Relaxed structures: NiSb2 with Cu on 2 of 8 Ni sites

The cell and atoms relaxed within their starting symmetry. The learned potential PET-MAD chose the sites of any additives.

The crystal (CuNi3Sb8), relaxed in r2SCAN:
{"group": "P2/m", "cell": {"a": 5.212, "b": 7.848, "c": 6.348, "beta": 90.17}, "sites": [["Cu", "1b", 0, 0.5, 0], ["Ni", "1a", 0, 0, 0], ["Ni", "2l", 0.5, 0.2475, 0.5], ["Sb", "2m", 0.2229, 0, 0.3588], ["Sb", "2n", 0.2258, 0.5, 0.3679], ["Sb", "4o", 0.2845, 0.2412, 0.8568]]}
